Relaxed surfaces of Sc2BiSe (R-3m)

Miller indices refer to the conventional cell with roughly a = 4.0 Å, c = 20.3 Å. A slab's termination, or an adsorbate's site, needn't be the most stable one. Unless it was free, the lattice is the bulk crystal's, which may come from another functional.

A (10-14) slab (5 Bi, 10 Sc and 5 Se atoms), relaxed in r2SCAN+rVV10:
20
Lattice="4.0097 0 0 0 8.1278 0 0 0 26.5011" pbc="T T F"
Bi 2.005 2.147 7.178
Se 2.005 6.238 7.482
Sc 0 4.273 7.685
Sc 0 0.054 7.778
Sc 2.005 2.001 10.307
Sc 2.005 6.385 10.262
Se 0 0.133 10.41
Bi 0 4.184 10.492
Sc 0 0.194 13.103
Se 2.005 2.086 13.251
Bi 2.005 6.15 13.251
Sc 0 3.977 13.398
Bi 0 8.116 16.01
Se 0 4.038 16.091
Sc 2.005 2.17 16.194
Sc 2.005 5.914 16.239
Sc 0 4.118 18.723
Sc 0 8.026 18.816
Se 2.005 6.061 19.019
Bi 2.005 2.024 19.323

A (10-17) slab (14 Bi, 28 Sc and 14 Se atoms), relaxed in r2SCAN+rVV10:
56
Lattice="8.0194 0 0 -2.0048 10.5011 0 0 0 30.3627" pbc="T T F"
Se -0.011 6.014 7.478
Bi 0.001 1.975 8.195
Bi 4 2.333 8.151
Sc 1.738 4.187 8.21
Sc 6.27 4.177 8.202
Sc 2.113 0.417 9.423
Sc 5.895 0.425 9.404
Se 2.008 8.993 9.587
Se 6.008 9.054 9.631
Sc -0.027 7.136 9.949
Sc 4.028 7.363 10.342
Bi 2.053 5.186 10.826
Bi 5.958 5.165 10.823
Sc 3.998 2.967 11.247
Sc 0.005 3.023 11.266
Se 6.032 1.249 11.887
Se 1.986 1.26 11.925
Sc 1.99 9.949 12.244
Sc 6.036 9.908 12.284
Bi 0.013 7.823 12.921
Bi 4 7.885 13.09
Sc 1.996 5.783 13.708
Sc 6.028 5.793 13.686
Se 0.005 3.917 14.008
Se 4.006 3.915 14.016
Sc 6.019 2.063 14.422
Sc 2 2.062 14.511
Bi 4.015 -0.001 15.171
Bi 8.014 0.001 15.192
Sc 0.005 8.439 15.852
Sc 4.005 8.438 15.94
Se 6.018 6.586 16.347
Se 2 6.584 16.355
Sc 0.009 4.718 16.655
Sc 3.996 4.709 16.677
Bi 6.024 2.616 17.273
Bi 1.992 2.679 17.442
Sc 0.015 0.552 18.118
Sc 3.989 0.593 18.079
Se 0.019 9.241 18.438
Se 3.992 9.252 18.476
Sc 2 7.479 19.097
Sc 6.026 7.534 19.116
Bi -0.048 5.315 19.537
Bi 4.066 5.336 19.54
Sc 5.996 3.138 20.021
Sc 2.032 3.365 20.414
Se 4.016 1.447 20.732
Se -0.003 1.508 20.775
Sc -0.108 10.084 20.94
Sc 4.129 10.076 20.958
Sc 0.267 6.314 22.152
Sc 3.755 6.324 22.161
Bi 6.024 8.168 22.211
Bi 2.004 8.526 22.167
Se 2.016 4.487 22.885

A (10-11) slab (10 Bi, 20 Sc and 10 Se atoms), relaxed in r2SCAN+rVV10:
40
Lattice="7.0699 0 0 2.2741 7.6902 0 0 0 32.0075" pbc="T T F"
Se 4.876 4.845 7.564
Sc 5.763 2.621 8.608
Sc 6.872 6.185 8.598
Bi 0.019 0.032 8.759
Bi 1.265 3.77 8.957
Sc 3.57 5.291 9.872
Sc 2.381 1.323 10.097
Se 5.774 6.635 10.947
Se 4.618 2.83 10.951
Sc 5.75 0.391 11.618
Sc 6.882 4.235 11.736
Bi 2.28 5.609 12.544
Bi 1.116 1.746 12.62
Sc 3.618 3.122 13.436
Sc 4.762 6.94 13.437
Se 4.687 0.704 14.263
Se 5.826 4.548 14.287
Sc 6.842 2.157 15.206
Sc 8.002 5.998 15.155
Bi 2.274 3.509 16.004
Bi 3.411 7.354 16.004
Sc 4.776 4.861 16.802
Sc 3.616 1.02 16.852
Se 5.792 2.469 17.721
Se 6.931 6.314 17.745
Sc 6.856 0.078 18.571
Sc 8 3.896 18.572
Bi 3.432 5.272 19.388
Bi 2.269 1.409 19.463
Sc 4.736 2.783 20.272
Sc 5.868 6.626 20.389
Se 5.844 0.383 21.061
Se 7 4.188 21.056
Sc 2.167 5.695 21.91
Sc 0.978 1.726 22.136
Bi 3.283 3.247 23.051
Bi 4.529 6.985 23.248
Sc 4.746 0.833 23.409
Sc 5.855 4.396 23.399
Se 6.742 2.172 24.443
